Relaxed structures from a DFT study of Si(nPr)Cl3 adsorbed on bare Cu2O(111)

They can include metastable forms and reference structures, such as a clean host or a free molecule. Learned potentials proposed many of the starting structures, and made any amorphous part.

A slab (C3Cl3Cu64H7O32Si), relaxed in r2SCAN+rVV10 with the first 48 atoms held:
110
Lattice="11.9648 0 0 -5.9824 10.3618 0 0 0 30" pbc="T T F"
O 3.5 1.739 5
O 9.482 1.739 5
O 0.509 6.92 5
O 6.491 6.92 5
Cu -1.04 2.603 5.627
Cu 4.942 2.603 5.627
Cu -4.031 7.784 5.627
Cu 1.951 7.784 5.627
Cu 3.378 0.077 5.687
Cu 9.361 0.077 5.687
Cu 2.124 2.662 5.716
Cu 8.107 2.662 5.716
Cu 0.387 5.258 5.687
Cu 6.369 5.258 5.687
Cu -0.867 7.843 5.716
Cu 5.116 7.843 5.716
O 0.505 3.472 6.111
O 6.487 3.472 6.111
O -2.486 8.653 6.111
O 3.496 8.653 6.111
Cu -2.011 4.684 6.224
Cu 3.971 4.684 6.224
Cu -5.002 9.865 6.224
Cu 0.98 9.865 6.224
O -0.15 0.395 7.472
O 5.833 0.395 7.472
O -3.141 5.576 7.472
O 2.841 5.576 7.472
Cu 0.05 3.676 7.914
Cu 6.032 3.676 7.914
Cu -2.941 8.857 7.914
Cu 3.041 8.857 7.914
Cu 1.334 1.229 8.211
Cu 4.325 1.218 8.158
Cu 7.316 1.229 8.211
Cu 10.307 1.218 8.158
Cu -1.658 6.41 8.211
Cu 1.334 6.399 8.158
Cu 4.325 6.41 8.211
Cu 7.316 6.399 8.158
Cu 2.772 3.872 8.253
Cu 8.754 3.872 8.253
Cu -0.219 9.053 8.253
Cu 5.763 9.053 8.253
O 2.842 2.11 8.836
O 8.824 2.11 8.836
O -0.149 7.291 8.836
O 5.833 7.291 8.836
O -0.275 3.763 9.74
O 5.802 3.962 9.728
O -3.273 8.93 9.743
O 2.75 9.016 9.748
Cu -1.787 9.892 10.313
Cu 1.244 9.931 10.334
Cu 5.753 2.237 10.412
Cu 4.286 4.751 10.43
Cu 2.725 7.289 10.419
Cu 4.274 9.849 10.427
Cu -0.18 2.05 10.454
Cu -1.732 4.636 10.504
Cu 1.227 4.591 10.456
Cu 7.288 4.763 10.502
Cu -3.2 7.249 10.543
Cu -4.716 9.811 10.522
Cu 8.558 1.969 10.638
Cu 2.882 1.998 10.665
Cu -0.261 7.116 10.658
Cu 5.748 7.374 10.662
O 5.694 0.462 10.9
O 2.716 5.536 11.014
O 11.744 0.352 11.184
O -3.166 5.535 11.275
Cu 10.218 2.779 12.264
O 2.953 1.913 12.496
O 8.496 1.892 12.473
O -0.338 6.836 12.478
O 5.622 7.507 12.49
Cu -0.3 9.799 12.491
Cu 1.365 2.907 12.598
Cu 3.029 0.1 12.832
Cu 8.315 0.084 12.824
Cu 4.373 3.048 12.777
Cu 7.082 3.023 12.752
Cu -0.209 5.004 12.755
Cu 2.511 5.346 12.838
Cu 5.672 5.696 12.8
Cu -4.68 8.218 12.831
Cu 10.916 0.263 12.88
Cu -1.769 7.891 12.937
Cu 3.984 8.235 12.891
Cu 8.977 4.874 13.02
Cu 1.09 7.877 13.006
O 5.748 4.02 13.42
O -0.273 3.261 13.605
O -3.154 8.828 13.569
O 2.459 8.841 13.639
Cl 2.113 5.41 14.891
Cl 10.525 0.924 15.033
Si -0.864 2.957 15.069
Cl 9.336 4.145 15.164
H 1.965 2.564 15.475
H 1.237 1.28 16.433
C 1.48 2.346 16.433
C 0.185 3.174 16.553
H 0.422 4.239 16.636
H -0.384 2.888 17.444
H 3.354 2.062 17.472
H 2.741 3.717 17.524
C 2.45 2.666 17.56
H 2.001 2.466 18.535

A slab (C3Cl3Cu64H7O32Si), relaxed in r2SCAN+rVV10 with the first 48 atoms held:
110
Lattice="11.9648 0 0 -5.9824 10.3618 0 0 0 30" pbc="T T F"
O 3.5 1.739 5
O 9.482 1.739 5
O 0.509 6.92 5
O 6.491 6.92 5
Cu -1.04 2.603 5.627
Cu 4.942 2.603 5.627
Cu -4.031 7.784 5.627
Cu 1.951 7.784 5.627
Cu 3.378 0.077 5.687
Cu 9.361 0.077 5.687
Cu 2.124 2.662 5.716
Cu 8.107 2.662 5.716
Cu 0.387 5.258 5.687
Cu 6.369 5.258 5.687
Cu -0.867 7.843 5.716
Cu 5.116 7.843 5.716
O 0.505 3.472 6.111
O 6.487 3.472 6.111
O -2.486 8.653 6.111
O 3.496 8.653 6.111
Cu -2.011 4.684 6.224
Cu 3.971 4.684 6.224
Cu -5.002 9.865 6.224
Cu 0.98 9.865 6.224
O -0.15 0.395 7.472
O 5.833 0.395 7.472
O -3.141 5.576 7.472
O 2.841 5.576 7.472
Cu 0.05 3.676 7.914
Cu 6.032 3.676 7.914
Cu -2.941 8.857 7.914
Cu 3.041 8.857 7.914
Cu 1.334 1.229 8.211
Cu 4.325 1.218 8.158
Cu 7.316 1.229 8.211
Cu 10.307 1.218 8.158
Cu -1.658 6.41 8.211
Cu 1.334 6.399 8.158
Cu 4.325 6.41 8.211
Cu 7.316 6.399 8.158
Cu 2.772 3.872 8.253
Cu 8.754 3.872 8.253
Cu -0.219 9.053 8.253
Cu 5.763 9.053 8.253
O 2.842 2.11 8.836
O 8.824 2.11 8.836
O -0.149 7.291 8.836
O 5.833 7.291 8.836
O -0.229 3.745 9.75
O 5.797 3.92 9.738
O 2.665 8.873 9.732
O -3.196 9.083 9.745
Cu -1.698 4.749 10.282
Cu -4.779 9.854 10.329
Cu 1.248 9.913 10.319
Cu -0.288 2.005 10.39
Cu 5.824 2.2 10.429
Cu 4.269 4.7 10.447
Cu 7.295 4.81 10.377
Cu 2.708 7.163 10.447
Cu 4.166 9.707 10.42
Cu -1.697 9.969 10.386
Cu 1.269 4.566 10.474
Cu -3.152 7.373 10.454
Cu 8.8 1.82 10.659
Cu 2.942 2.12 10.669
Cu -0.228 7.022 10.66
Cu 5.887 7.351 10.667
O 11.615 0.268 11.036
O 5.78 0.472 11.061
O -3.161 5.637 11.061
O 2.733 5.457 11.17
O 8.757 1.466 12.49
O 3.087 2.135 12.513
Cu 9.158 4.399 12.451
O -0.358 6.664 12.484
O 5.962 7.427 12.508
Cu 0.046 9.635 12.505
Cu 0.665 0.335 12.631
Cu 4.645 3.112 12.718
Cu 7.444 2.726 12.782
Cu 5.999 5.595 12.764
Cu 3.066 0.335 12.936
Cu 1.368 2.668 12.911
Cu -0.368 4.865 12.896
Cu -1.655 7.917 12.881
Cu 4.222 7.893 12.88
Cu -4.45 8.347 12.897
Cu 2.564 10.042 12.908
Cu 10.3 2.361 12.976
Cu 3.368 5.401 12.956
Cu 1.165 7.572 12.98
O 6.174 3.882 13.316
O -0.205 3.208 13.602
O 2.639 8.376 13.605
O -2.909 9.011 13.572
H 5.726 0.955 14.819
Cl 2.767 5.096 15.103
H 3.619 2.242 15.235
H 5.881 3.41 15.368
H -1.486 10.301 15.583
C 5.141 0.807 15.736
C 4.325 2.056 16.053
Cl 5.615 6.479 16.12
C 5.228 3.283 16.24
H 5.847 0.577 16.537
Si 4.38 4.899 16.453
H 3.719 1.89 16.949
H 5.876 3.16 17.117
Cl 3.493 5.098 18.273

A slab (C3Cl3Cu64H7O32Si), relaxed in r2SCAN+rVV10 with the first 48 atoms held:
110
Lattice="11.9648 0 0 -5.9824 10.3618 0 0 0 30" pbc="T T F"
O 3.5 1.739 5
O 9.482 1.739 5
O 0.509 6.92 5
O 6.491 6.92 5
Cu -1.04 2.603 5.627
Cu 4.942 2.603 5.627
Cu -4.031 7.784 5.627
Cu 1.951 7.784 5.627
Cu 3.378 0.077 5.687
Cu 9.361 0.077 5.687
Cu 2.124 2.662 5.716
Cu 8.107 2.662 5.716
Cu 0.387 5.258 5.687
Cu 6.369 5.258 5.687
Cu -0.867 7.843 5.716
Cu 5.116 7.843 5.716
O 0.505 3.472 6.111
O 6.487 3.472 6.111
O -2.486 8.653 6.111
O 3.496 8.653 6.111
Cu -2.011 4.684 6.224
Cu 3.971 4.684 6.224
Cu -5.002 9.865 6.224
Cu 0.98 9.865 6.224
O -0.15 0.395 7.472
O 5.833 0.395 7.472
O -3.141 5.576 7.472
O 2.841 5.576 7.472
Cu 0.05 3.676 7.914
Cu 6.032 3.676 7.914
Cu -2.941 8.857 7.914
Cu 3.041 8.857 7.914
Cu 1.334 1.229 8.211
Cu 4.325 1.218 8.158
Cu 7.316 1.229 8.211
Cu 10.307 1.218 8.158
Cu -1.658 6.41 8.211
Cu 1.334 6.399 8.158
Cu 4.325 6.41 8.211
Cu 7.316 6.399 8.158
Cu 2.772 3.872 8.253
Cu 8.754 3.872 8.253
Cu -0.219 9.053 8.253
Cu 5.763 9.053 8.253
O 2.842 2.11 8.836
O 8.824 2.11 8.836
O -0.149 7.291 8.836
O 5.833 7.291 8.836
O -0.166 3.811 9.745
O 5.652 3.793 9.735
O -3.222 8.951 9.746
O 2.677 9.158 9.711
Cu 7.228 4.62 10.284
Cu 1.292 4.796 10.328
Cu -0.179 2.098 10.419
Cu 4.223 4.789 10.377
Cu -3.173 7.202 10.365
Cu -4.719 9.807 10.415
Cu -1.736 9.836 10.437
Cu 5.667 2.107 10.519
Cu -1.673 4.614 10.453
Cu 2.695 7.474 10.479
Cu 4.188 9.941 10.452
Cu 1.203 9.962 10.489
Cu 2.807 1.87 10.661
Cu 8.707 2.277 10.659
Cu -0.263 7.08 10.655
Cu 5.562 7.243 10.662
O 11.744 0.36 11.037
O 8.751 5.46 10.983
O 2.752 5.725 11.031
O 5.683 0.386 11.219
Cu 8.829 0.525 12.483
O 2.802 1.565 12.492
O 8.604 2.413 12.489
Cu 2.557 4.57 12.519
Cu 7.672 5.645 12.529
O -0.247 6.929 12.489
O 5.199 7.254 12.482
Cu 1.16 8.188 12.467
Cu -1.631 2.947 12.823
Cu -0.023 5.13 12.83
Cu -1.908 7.71 12.773
Cu 3.824 8.5 12.762
Cu -3.304 10.121 12.841
Cu 11.498 0.132 12.854
Cu 4.147 2.752 12.93
Cu 6.995 3.235 12.862
Cu 6.892 7.887 12.919
Cu -0.714 10.049 12.919
Cu 1.332 2.558 12.973
Cu 5.29 5.471 12.955
O -3.433 8.421 13.435
O -0.073 3.483 13.567
O 5.443 3.797 13.604
O 2.259 9.36 13.583
H 2.495 6.753 14.436
Cl 5.379 9.854 14.85
Si 1.817 9.527 15.141
Cl -0.329 9.614 15.08
H 0.936 6.634 15.229
C 2.01 6.735 15.425
H 2.278 4.6 15.646
Cl 8.3 0.985 15.877
C 2.513 5.519 16.19
C 2.29 8.062 16.151
H 3.596 5.564 16.325
H 3.362 8.166 16.357
H 1.776 8.093 17.118
H 2.048 5.454 17.175

A slab (C3Cl3Cu64H7O32Si), relaxed in r2SCAN+rVV10 with the first 48 atoms held:
110
Lattice="11.9648 0 0 -5.9824 10.3618 0 0 0 30" pbc="T T F"
O 3.5 1.739 5
O 9.482 1.739 5
O 0.509 6.92 5
O 6.491 6.92 5
Cu -1.04 2.603 5.627
Cu 4.942 2.603 5.627
Cu -4.031 7.784 5.627
Cu 1.951 7.784 5.627
Cu 3.378 0.077 5.687
Cu 9.361 0.077 5.687
Cu 2.124 2.662 5.716
Cu 8.107 2.662 5.716
Cu 0.387 5.258 5.687
Cu 6.369 5.258 5.687
Cu -0.867 7.843 5.716
Cu 5.116 7.843 5.716
O 0.505 3.472 6.111
O 6.487 3.472 6.111
O -2.486 8.653 6.111
O 3.496 8.653 6.111
Cu -2.011 4.684 6.224
Cu 3.971 4.684 6.224
Cu -5.002 9.865 6.224
Cu 0.98 9.865 6.224
O -0.15 0.395 7.472
O 5.833 0.395 7.472
O -3.141 5.576 7.472
O 2.841 5.576 7.472
Cu 0.05 3.676 7.914
Cu 6.032 3.676 7.914
Cu -2.941 8.857 7.914
Cu 3.041 8.857 7.914
Cu 1.334 1.229 8.211
Cu 4.325 1.218 8.158
Cu 7.316 1.229 8.211
Cu 10.307 1.218 8.158
Cu -1.658 6.41 8.211
Cu 1.334 6.399 8.158
Cu 4.325 6.41 8.211
Cu 7.316 6.399 8.158
Cu 2.772 3.872 8.253
Cu 8.754 3.872 8.253
Cu -0.219 9.053 8.253
Cu 5.763 9.053 8.253
O 2.842 2.11 8.836
O 8.824 2.11 8.836
O -0.149 7.291 8.836
O 5.833 7.291 8.836
O 5.701 3.893 9.736
O -3.251 8.946 9.747
O 2.688 9.11 9.719
O -0.176 3.686 9.755
Cu 1.267 4.721 10.302
Cu 7.293 4.673 10.305
Cu -1.756 9.91 10.297
Cu -1.654 4.548 10.444
Cu 4.22 4.796 10.383
Cu -3.166 7.207 10.384
Cu 2.695 7.392 10.413
Cu 4.224 9.875 10.442
Cu 1.204 9.998 10.384
Cu -0.182 1.973 10.465
Cu 5.68 2.189 10.46
Cu -4.738 9.766 10.489
Cu 2.8 1.852 10.662
Cu 8.668 2.198 10.656
Cu -0.249 7.016 10.656
Cu 5.636 7.286 10.665
O -3.131 5.472 11.027
O 2.717 5.661 11.034
O 5.678 0.455 11.074
O 11.735 0.268 11.197
O 2.855 1.507 12.491
O 8.512 2.288 12.492
Cu 2.473 4.483 12.491
O -0.269 6.713 12.493
O 5.402 7.31 12.504
Cu -0.677 9.666 12.539
Cu 7.791 5.553 12.6
Cu 8.484 0.441 12.661
Cu 3.853 8.29 12.715
Cu 10.255 2.771 12.841
Cu 1.058 7.96 12.779
Cu 4.153 2.756 12.901
Cu 6.951 3.197 12.874
Cu -0.05 4.923 12.892
Cu 7.101 7.875 12.94
Cu -3.14 10.074 12.912
Cu 11.116 0.224 12.979
Cu 1.335 2.427 12.968
Cu 5.404 5.521 12.964
Cu -1.82 7.595 12.976
O 2.342 9.11 13.291
O -0.131 3.253 13.58
O 5.417 3.835 13.593
O -3.288 8.419 13.621
H 5.97 0.481 14.417
H 8.36 0.694 14.979
Cl 11.391 0.143 15.201
C 5.777 0.296 15.488
H 1.05 8.923 15.561
H -1.148 10.112 15.571
Cl 3.74 7.703 15.939
C 8.25 0.29 15.995
H 5.652 1.278 15.953
C 0.95 9.872 16.093
Si 3.81 9.694 16.331
H 8.256 1.149 16.675
H 0.735 9.633 17.139
Cl 4.445 9.92 18.254

A slab (C3Cl3Cu64H7O32Si), relaxed in r2SCAN+rVV10 with the first 48 atoms held:
110
Lattice="11.9648 0 0 -5.9824 10.3618 0 0 0 30" pbc="T T F"
O 3.5 1.739 5
O 9.482 1.739 5
O 0.509 6.92 5
O 6.491 6.92 5
Cu -1.04 2.603 5.627
Cu 4.942 2.603 5.627
Cu -4.031 7.784 5.627
Cu 1.951 7.784 5.627
Cu 3.378 0.077 5.687
Cu 9.361 0.077 5.687
Cu 2.124 2.662 5.716
Cu 8.107 2.662 5.716
Cu 0.387 5.258 5.687
Cu 6.369 5.258 5.687
Cu -0.867 7.843 5.716
Cu 5.116 7.843 5.716
O 0.505 3.472 6.111
O 6.487 3.472 6.111
O -2.486 8.653 6.111
O 3.496 8.653 6.111
Cu -2.011 4.684 6.224
Cu 3.971 4.684 6.224
Cu -5.002 9.865 6.224
Cu 0.98 9.865 6.224
O -0.15 0.395 7.472
O 5.833 0.395 7.472
O -3.141 5.576 7.472
O 2.841 5.576 7.472
Cu 0.05 3.676 7.914
Cu 6.032 3.676 7.914
Cu -2.941 8.857 7.914
Cu 3.041 8.857 7.914
Cu 1.334 1.229 8.211
Cu 4.325 1.218 8.158
Cu 7.316 1.229 8.211
Cu 10.307 1.218 8.158
Cu -1.658 6.41 8.211
Cu 1.334 6.399 8.158
Cu 4.325 6.41 8.211
Cu 7.316 6.399 8.158
Cu 2.772 3.872 8.253
Cu 8.754 3.872 8.253
Cu -0.219 9.053 8.253
Cu 5.763 9.053 8.253
O 2.842 2.11 8.836
O 8.824 2.11 8.836
O -0.149 7.291 8.836
O 5.833 7.291 8.836
O -0.267 3.688 9.743
O 5.748 3.905 9.74
O -3.224 9.094 9.736
O 2.752 8.893 9.75
Cu -1.711 4.717 10.29
Cu 1.286 9.893 10.289
Cu -0.271 1.964 10.445
Cu 5.795 2.183 10.428
Cu 4.216 4.691 10.442
Cu 7.256 4.793 10.352
Cu 2.721 7.169 10.44
Cu -3.187 7.374 10.425
Cu -1.712 9.967 10.363
Cu 1.222 4.528 10.472
Cu 4.239 9.723 10.486
Cu -4.748 9.863 10.466
Cu 8.724 1.808 10.655
Cu 2.891 2.108 10.66
Cu -0.218 7.018 10.657
Cu 5.862 7.283 10.666
O 5.796 0.437 11.013
O -3.185 5.628 11.004
O 11.669 0.264 11.204
O 2.672 5.456 11.152
Cu 8.94 4.364 12.398
Cu 0.044 9.568 12.431
O 8.584 1.408 12.474
O 2.955 2.12 12.497
O -0.33 6.653 12.478
O 5.935 7.268 12.507
Cu 1.203 2.668 12.715
Cu 2.964 0.294 12.791
Cu 4.532 3.049 12.772
Cu -0.503 4.849 12.814
Cu -1.657 7.88 12.828
Cu -4.467 8.212 12.784
Cu 10.106 2.339 12.926
Cu 7.291 2.659 12.871
Cu 3.392 5.382 12.916
Cu 5.954 5.454 12.852
Cu 4.229 7.807 12.92
Cu 2.528 9.983 12.929
Cu 0.343 0.211 12.988
Cu 1.199 7.543 12.995
O -2.954 8.966 13.419
O -0.368 3.174 13.484
O 6.027 3.771 13.498
O 2.67 8.333 13.66
H 1.941 4.932 14.357
H 3.695 5.22 14.834
H 3.196 2.816 14.926
Cl -0.016 0.097 15.213
C 2.688 4.881 15.172
H 0.652 3.116 15.366
C 2.776 3.457 15.707
H 2.37 5.617 15.913
C 1.404 2.922 16.142
Cl 3.136 0.187 16.28
Si 1.343 1.103 16.49
H 3.483 3.417 16.539
H 1.058 3.428 17.049
Cl 0.59 0.698 18.339

A slab (C3Cl3Cu64H7O32Si), relaxed in r2SCAN+rVV10 with the first 48 atoms held:
110
Lattice="11.9648 0 0 -5.9824 10.3618 0 0 0 30" pbc="T T F"
O 3.5 1.739 5
O 9.482 1.739 5
O 0.509 6.92 5
O 6.491 6.92 5
Cu -1.04 2.603 5.627
Cu 4.942 2.603 5.627
Cu -4.031 7.784 5.627
Cu 1.951 7.784 5.627
Cu 3.378 0.077 5.687
Cu 9.361 0.077 5.687
Cu 2.124 2.662 5.716
Cu 8.107 2.662 5.716
Cu 0.387 5.258 5.687
Cu 6.369 5.258 5.687
Cu -0.867 7.843 5.716
Cu 5.116 7.843 5.716
O 0.505 3.472 6.111
O 6.487 3.472 6.111
O -2.486 8.653 6.111
O 3.496 8.653 6.111
Cu -2.011 4.684 6.224
Cu 3.971 4.684 6.224
Cu -5.002 9.865 6.224
Cu 0.98 9.865 6.224
O -0.15 0.395 7.472
O 5.833 0.395 7.472
O -3.141 5.576 7.472
O 2.841 5.576 7.472
Cu 0.05 3.676 7.914
Cu 6.032 3.676 7.914
Cu -2.941 8.857 7.914
Cu 3.041 8.857 7.914
Cu 1.334 1.229 8.211
Cu 4.325 1.218 8.158
Cu 7.316 1.229 8.211
Cu 10.307 1.218 8.158
Cu -1.658 6.41 8.211
Cu 1.334 6.399 8.158
Cu 4.325 6.41 8.211
Cu 7.316 6.399 8.158
Cu 2.772 3.872 8.253
Cu 8.754 3.872 8.253
Cu -0.219 9.053 8.253
Cu 5.763 9.053 8.253
O 2.842 2.11 8.836
O 8.824 2.11 8.836
O -0.149 7.291 8.836
O 5.833 7.291 8.836
O -0.311 3.675 9.732
O 5.771 3.909 9.744
O -3.193 9.111 9.737
O 2.773 8.908 9.752
Cu -1.726 4.731 10.3
Cu 4.191 4.679 10.345
Cu 1.3 9.905 10.282
Cu -0.282 1.958 10.445
Cu 5.823 2.193 10.444
Cu 1.183 4.511 10.441
Cu 7.273 4.801 10.365
Cu 2.707 7.173 10.407
Cu -3.161 7.395 10.433
Cu -1.685 9.988 10.374
Cu 4.262 9.729 10.495
Cu -4.718 9.874 10.468
Cu 8.722 1.816 10.655
Cu 2.937 2.143 10.662
Cu -0.196 7.027 10.663
Cu 5.929 7.3 10.67
O 5.822 0.449 11.033
O -3.183 5.655 11.029
O 2.641 5.445 11.072
O 11.698 0.264 11.212
Cu 8.971 4.409 12.436
Cu 0.136 9.584 12.447
O 8.582 1.429 12.476
O 3.03 2.211 12.501
O -0.265 6.679 12.492
O 6.065 7.303 12.515
Cu 1.27 2.728 12.718
Cu 3.662 5.48 12.67
Cu 3.057 0.38 12.782
Cu -0.45 4.87 12.803
Cu -1.577 7.922 12.846
Cu -4.351 8.27 12.786
Cu 10.122 2.351 12.89
Cu 7.32 2.7 12.905
Cu 4.58 3.142 12.868
Cu 4.351 7.828 12.936
Cu 2.6 10 12.92
Cu 0.357 0.26 12.988
Cu 6.077 5.508 12.951
Cu 1.292 7.544 12.984
O -0.339 3.175 13.428
O -2.847 9.053 13.416
O 6.095 3.825 13.59
O 2.771 8.344 13.626
H 2.497 4.758 14.894
H 2.455 2.277 15.175
Cl -5.471 10.348 15.197
H 0.314 3.619 15.464
H 4.018 4.173 15.592
C 2.947 4.28 15.777
C 2.29 2.93 16.04
Cl 9.802 1.754 16.119
C 0.785 3.081 16.293
Si -0.175 1.522 16.48
H 2.811 4.965 16.617
H 2.772 2.441 16.892
H 0.602 3.656 17.209
Cl 0.073 0.688 18.322

A slab (C3Cl3Cu64H7O32Si), relaxed in r2SCAN+rVV10 with the first 48 atoms held:
110
Lattice="11.9648 0 0 -5.9824 10.3618 0 0 0 30" pbc="T T F"
O 3.5 1.739 5
O 9.482 1.739 5
O 0.509 6.92 5
O 6.491 6.92 5
Cu -1.04 2.603 5.627
Cu 4.942 2.603 5.627
Cu -4.031 7.784 5.627
Cu 1.951 7.784 5.627
Cu 3.378 0.077 5.687
Cu 9.361 0.077 5.687
Cu 2.124 2.662 5.716
Cu 8.107 2.662 5.716
Cu 0.387 5.258 5.687
Cu 6.369 5.258 5.687
Cu -0.867 7.843 5.716
Cu 5.116 7.843 5.716
O 0.505 3.472 6.111
O 6.487 3.472 6.111
O -2.486 8.653 6.111
O 3.496 8.653 6.111
Cu -2.011 4.684 6.224
Cu 3.971 4.684 6.224
Cu -5.002 9.865 6.224
Cu 0.98 9.865 6.224
O -0.15 0.395 7.472
O 5.833 0.395 7.472
O -3.141 5.576 7.472
O 2.841 5.576 7.472
Cu 0.05 3.676 7.914
Cu 6.032 3.676 7.914
Cu -2.941 8.857 7.914
Cu 3.041 8.857 7.914
Cu 1.334 1.229 8.211
Cu 4.325 1.218 8.158
Cu 7.316 1.229 8.211
Cu 10.307 1.218 8.158
Cu -1.658 6.41 8.211
Cu 1.334 6.399 8.158
Cu 4.325 6.41 8.211
Cu 7.316 6.399 8.158
Cu 2.772 3.872 8.253
Cu 8.754 3.872 8.253
Cu -0.219 9.053 8.253
Cu 5.763 9.053 8.253
O 2.842 2.11 8.836
O 8.824 2.11 8.836
O -0.149 7.291 8.836
O 5.833 7.291 8.836
O -0.336 3.801 9.731
O 5.813 3.816 9.745
O 2.763 8.947 9.748
O -3.316 9.132 9.714
Cu 1.245 4.621 10.284
Cu 7.273 4.799 10.325
Cu 5.802 2.096 10.407
Cu -1.765 4.792 10.382
Cu 2.812 7.201 10.373
Cu 1.262 9.8 10.414
Cu 4.247 9.829 10.445
Cu -1.794 9.918 10.423
Cu -0.324 2.111 10.511
Cu 4.304 4.612 10.457
Cu -3.311 7.464 10.513
Cu -4.781 9.947 10.492
Cu 8.765 1.871 10.659
Cu 2.685 2.274 10.658
Cu 5.745 7.108 10.657
Cu -0.426 7.277 10.661
O 5.752 0.354 11.015
O 2.768 5.461 10.994
O -3.231 5.716 11.052
O 11.667 0.387 11.208
Cu 2.868 0.471 12.376
O 8.736 1.594 12.492
O 2.549 2.372 12.491
Cu 1.665 5.687 12.514
O 5.737 6.942 12.489
O -0.786 7.336 12.481
Cu 8.454 4.597 12.55
Cu 7.117 8.171 12.665
Cu 5.493 0.168 12.836
Cu 4.279 2.939 12.783
Cu 0.955 3.267 12.773
Cu 4.097 7.759 12.792
Cu 2.674 10.15 12.846
Cu 10.082 2.792 12.893
Cu 5.923 5.142 12.851
Cu -0.711 5.549 12.934
Cu 0.918 7.939 12.916
Cu -2.191 8.504 12.874
Cu 5.274 10.134 12.941
Cu 7.249 2.57 12.967
O 2.562 8.452 13.443
O 5.825 3.481 13.545
O -0.588 3.858 13.535
O -3.742 9.393 13.651
H 3.165 1.451 14.949
Cl -0.639 9.947 14.851
H 0.71 2.269 15.065
Cl 5.671 9.909 15.12
H 2.65 3.848 15.212
Si -4.139 9.834 15.172
C 2.445 1.136 15.715
C 1.394 2.233 15.919
C 2.043 3.6 16.09
H 1.287 4.378 16.206
Cl -3.761 8.301 16.449
H 3.04 0.987 16.621
H 0.771 1.998 16.787
H 2.702 3.624 16.96

A slab (C3Cl3Cu64H7O32Si), relaxed in r2SCAN+rVV10 with the first 48 atoms held:
110
Lattice="11.9648 0 0 -5.9824 10.3618 0 0 0 30" pbc="T T F"
O 3.5 1.739 5
O 9.482 1.739 5
O 0.509 6.92 5
O 6.491 6.92 5
Cu -1.04 2.603 5.627
Cu 4.942 2.603 5.627
Cu -4.031 7.784 5.627
Cu 1.951 7.784 5.627
Cu 3.378 0.077 5.687
Cu 9.361 0.077 5.687
Cu 2.124 2.662 5.716
Cu 8.107 2.662 5.716
Cu 0.387 5.258 5.687
Cu 6.369 5.258 5.687
Cu -0.867 7.843 5.716
Cu 5.116 7.843 5.716
O 0.505 3.472 6.111
O 6.487 3.472 6.111
O -2.486 8.653 6.111
O 3.496 8.653 6.111
Cu -2.011 4.684 6.224
Cu 3.971 4.684 6.224
Cu -5.002 9.865 6.224
Cu 0.98 9.865 6.224
O -0.15 0.395 7.472
O 5.833 0.395 7.472
O -3.141 5.576 7.472
O 2.841 5.576 7.472
Cu 0.05 3.676 7.914
Cu 6.032 3.676 7.914
Cu -2.941 8.857 7.914
Cu 3.041 8.857 7.914
Cu 1.334 1.229 8.211
Cu 4.325 1.218 8.158
Cu 7.316 1.229 8.211
Cu 10.307 1.218 8.158
Cu -1.658 6.41 8.211
Cu 1.334 6.399 8.158
Cu 4.325 6.41 8.211
Cu 7.316 6.399 8.158
Cu 2.772 3.872 8.253
Cu 8.754 3.872 8.253
Cu -0.219 9.053 8.253
Cu 5.763 9.053 8.253
O 2.842 2.11 8.836
O 8.824 2.11 8.836
O -0.149 7.291 8.836
O 5.833 7.291 8.836
O 5.743 3.748 9.746
O -0.197 3.966 9.731
O -3.326 8.991 9.72
O 2.814 9.008 9.753
Cu 1.243 9.821 10.317
Cu -4.756 9.986 10.341
Cu 5.702 2.006 10.386
Cu 7.243 4.609 10.415
Cu 4.275 4.657 10.422
Cu -3.274 7.285 10.417
Cu -1.809 9.776 10.441
Cu 4.276 9.969 10.379
Cu -0.178 2.283 10.492
Cu -1.684 4.764 10.482
Cu 1.292 4.762 10.489
Cu 2.835 7.306 10.492
Cu 2.796 1.919 10.662
Cu 8.977 2.088 10.672
Cu 5.764 7.059 10.661
Cu -0.126 7.405 10.665
O 5.693 0.269 11.023
O -0.24 0.539 11.045
O 8.712 5.551 11.048
O 2.817 5.57 11.145
O 2.704 1.779 12.496
O 9.239 2.091 12.506
Cu 1.305 3.043 12.488
Cu -0.303 5.63 12.533
O 5.71 6.776 12.492
O -0.094 7.524 12.493
Cu 5.958 9.772 12.546
Cu 6.775 0.439 12.57
Cu 4.353 2.572 12.786
Cu 5.794 4.965 12.826
Cu -1.816 8.12 12.785
Cu 1.5 8.387 12.848
Cu -3.454 10.337 12.846
Cu 7.534 2.71 12.903
Cu -1.336 3.28 12.89
Cu 3.172 4.957 12.882
Cu -3.029 5.324 12.865
Cu 4.351 7.951 12.912
Cu 9.161 0.303 12.965
Cu 7.19 7.762 12.974
O 5.897 3.261 13.413
O -3.354 8.68 13.55
O 3.042 8.98 13.589
O 0.207 4.126 13.72
Cl 8.973 4.752 14.88
H -0.757 6.707 14.911
Cl 2.813 4.825 15.065
Si 0.773 4.174 15.243
H 0.801 7.195 15.563
C -0.173 6.773 15.835
Cl 0.878 2.266 15.943
C 0.005 5.363 16.413
H -1.021 8.693 16.362
H -0.966 4.949 16.703
C -0.898 7.7 16.799
H -1.892 7.31 17.026
H 0.629 5.384 17.315
H -0.348 7.806 17.737
